Relaxed surfaces of LaLuB2O6 (P21/m)

Miller indices refer to the conventional cell with roughly a = 7.5 Å, b = 5.0 Å, c = 6.2 Å, beta = 106.0°. A slab's termination, or an adsorbate's site, needn't be the most stable one. Unless it was free, the lattice is the bulk crystal's, which may come from another functional.

A (001) slab (8 B, 4 La, 4 Lu and 24 O atoms), relaxed in r2SCAN with the first 18 atoms held:
40
Lattice="5.1322 0 0 0 7.5396 0 0 0 27.2825" pbc="T T F"
O 2.674 6.608 11.469
O 5.024 6.608 11.469
Lu 1.283 4.872 11.757
B 3.849 2.834 12.056
B 3.849 6.847 12.174
La 1.283 1.155 12.363
O 2.675 3.357 12.532
O 5.023 3.357 12.532
O 3.849 7.296 13.43
O 1.283 5.4 13.853
O 0.109 1.799 14.751
O 2.457 1.799 14.751
La 3.849 4.001 14.92
B 1.283 5.848 15.109
B 1.283 2.322 15.227
Lu 3.849 0.284 15.525
O 0.108 6.087 15.814
O 2.458 6.087 15.814
O 1.283 3.139 7.995
O 0.064 0.143 8.709
O 2.503 0.143 8.709
La 3.849 2.257 8.96
B 1.283 3.993 9.007
B 1.283 0.591 9.161
Lu 3.849 6.201 9.562
O 0.103 4.435 9.653
O 2.463 4.435 9.653
O 1.283 1.576 10.132
O 3.849 1.72 11.279
O 1.283 3.436 16.003
O 3.849 3.58 17.15
O 2.669 0.721 17.629
O 5.029 0.721 17.629
Lu 1.283 6.494 17.721
B 3.849 4.564 18.122
B 3.849 1.162 18.275
La 1.283 2.899 18.322
O 2.63 5.013 18.573
O 5.069 5.013 18.573
O 3.849 2.017 19.288

A (10-1) slab (8 B, 4 La, 4 Lu and 24 O atoms), relaxed in r2SCAN with the first 16 atoms held:
40
Lattice="5.1322 0 0 0 8.3833 0 0 0 27.5622" pbc="T T F"
Lu 1.283 1.375 11.411
B 1.283 5.491 11.985
O 2.674 2.788 12.46
O 5.024 2.788 12.46
La 3.849 6.877 12.98
B 3.849 2.446 13.121
O 1.283 0.233 13.246
O 1.283 5.68 13.333
O 3.849 4.79 14.229
O 3.849 1.854 14.316
B 1.283 8.024 14.441
La 1.283 3.593 14.582
O 0.108 7.683 15.102
O 2.458 7.683 15.102
B 3.849 4.98 15.577
Lu 3.849 0.712 16.151
O 1.283 4.474 8.732
O 3.849 7.117 8.993
B 1.283 3.245 9.328
La 1.283 6.622 9.293
O 0.14 2.606 9.749
O 2.426 2.606 9.749
B 3.849 7.886 10.113
Lu 3.849 3.778 10.78
O 2.675 8.179 10.781
O 5.023 8.179 10.781
O 0.096 5.484 11.29
O 2.47 5.484 11.29
O 2.662 4.986 16.272
O 5.036 4.986 16.272
O 0.109 2.291 16.781
O 2.457 2.291 16.781
Lu 1.283 6.693 16.782
B 1.283 2.584 17.449
O 2.706 7.864 17.813
O 4.993 7.864 17.813
B 3.849 7.225 18.234
La 3.849 3.849 18.269
O 1.283 3.353 18.569
O 3.849 5.997 18.83
